Relaxed surfaces of NiB (Cmcm)

Miller indices refer to the conventional cell with roughly a = 2.9 Å, b = 7.3 Å, c = 2.9 Å. A slab's termination, or an adsorbate's site, needn't be the most stable one. Unless it was free, the lattice is the bulk crystal's, which may come from another functional.

A (111) slab (14 B and 14 Ni atoms), relaxed in r2SCAN:
28
Lattice="3.9341 0 0 -1.0816 4.0156 0 0 0 26.7063" pbc="T T F"
B -0.077 3.804 7.061
Ni 0.95 1.865 7.234
Ni 2.919 0.247 7.543
B 2.898 2.418 7.526
B -0.118 1.59 8.923
Ni -0.101 3.729 9.177
Ni 1.857 2.112 9.576
B 2.921 0.243 9.707
B 2.765 3.418 10.988
Ni -0.093 1.549 11.132
Ni 0.77 3.936 11.57
B 1.847 2.07 11.712
B 2.776 1.225 12.984
Ni 2.765 3.375 13.154
Ni 0.777 1.75 13.552
B 0.766 3.899 13.722
B 1.695 3.054 14.994
Ni 2.772 1.188 15.136
Ni -0.3 3.575 15.574
B 0.777 1.706 15.718
B 1.702 0.865 16.999
Ni 1.685 3.012 17.13
Ni -0.291 1.395 17.529
B -0.274 3.534 17.783
Ni 1.705 0.862 19.164
B 0.644 2.706 19.18
Ni 2.592 3.259 19.472
B -0.315 1.32 19.645

A (010) slab (8 B and 8 Ni atoms), relaxed in r2SCAN:
16
Lattice="2.9172 0 0 0 2.9639 0 0 0 27.0853" pbc="T T F"
Ni 0 0.741 7.119
B 1.459 2.223 7.51
B 1.459 0.741 8.534
Ni 0 2.223 9.156
Ni 1.459 0.741 10.638
B 0 2.223 11.218
B 0 0.741 12.21
Ni 1.459 2.223 12.785
Ni 0 0.741 14.3
B 1.459 2.223 14.875
B 1.459 0.741 15.867
Ni 0 2.223 16.447
Ni 1.459 0.741 17.929
B 0 2.223 18.552
B 0 0.741 19.575
Ni 1.459 2.223 19.966

A (130) slab (14 B and 14 Ni atoms), relaxed in r2SCAN:
28
Lattice="2.9639 0 0 0 5.7007 0 0 0 25.961" pbc="T T F"
B 0.741 2.961 7.035
B 2.223 3.674 7.161
Ni 0.741 4.979 7.401
Ni 2.223 1.629 7.549
B 0.741 0.758 8.785
Ni 0.741 2.864 9.207
Ni 2.223 5.027 9.415
B 2.223 1.451 9.603
B 0.741 4.252 10.72
Ni 0.741 0.693 10.979
Ni 2.223 2.764 11.248
B 2.223 4.894 11.495
B 0.741 2.025 12.593
Ni 0.741 4.157 12.877
Ni 2.223 0.526 13.084
B 2.223 2.659 13.368
B 0.741 5.49 14.466
Ni 0.741 1.92 14.713
Ni 2.223 3.991 14.982
B 2.223 0.432 15.241
B 0.741 3.232 16.358
Ni 0.741 5.357 16.546
Ni 2.223 1.82 16.754
B 2.223 3.926 17.176
Ni 0.741 3.054 18.412
Ni 2.223 5.405 18.56
B 0.741 1.009 18.8
B 2.223 1.723 18.926

A (110) slab (24 B and 24 Ni atoms), relaxed in r2SCAN:
48
Lattice="3.9341 0 0 0 5.9278 0 0 0 29.4408" pbc="T T F"
B 0.182 0.733 7.206
Ni 1.82 2.01 7.293
Ni 1.82 5.384 7.293
B 3.827 2.28 7.715
B 3.826 5.115 7.715
B 0.918 3.697 7.975
Ni 2.859 3.697 8.802
Ni 2.975 0.733 8.986
Ni 0.949 2.292 9.73
Ni 0.949 5.103 9.73
B 2.899 2.22 10.434
B 2.899 5.174 10.433
B 3.889 0.734 10.789
B 3.825 3.697 10.807
Ni 1.871 0.733 11.572
Ni 1.857 3.698 11.627
Ni 3.848 2.206 12.371
Ni 3.848 5.189 12.37
B 1.853 2.211 13.156
B 1.854 5.184 13.158
B 2.771 0.733 13.52
B 2.779 3.698 13.53
Ni 0.774 0.733 14.297
Ni 0.775 3.698 14.289
Ni 2.765 2.216 15.091
Ni 2.764 5.179 15.098
B 0.768 2.216 15.867
B 0.761 5.179 15.858
B 1.687 0.738 16.232
B 1.686 3.694 16.229
Ni 3.626 0.743 17.016
Ni 3.625 3.688 17.017
Ni 1.668 2.216 17.815
Ni 1.682 5.18 17.76
B 3.584 2.216 18.598
B 3.648 5.18 18.58
B 0.64 0.729 18.953
B 0.64 3.703 18.954
Ni 2.59 0.657 19.657
Ni 2.591 3.775 19.658
Ni 0.565 2.216 20.401
Ni 0.68 5.18 20.585
B 2.621 5.18 21.412
B 3.647 0.67 21.672
B 3.647 3.763 21.672
Ni 1.72 0.939 22.094
Ni 1.72 3.493 22.094
B 3.358 2.216 22.181
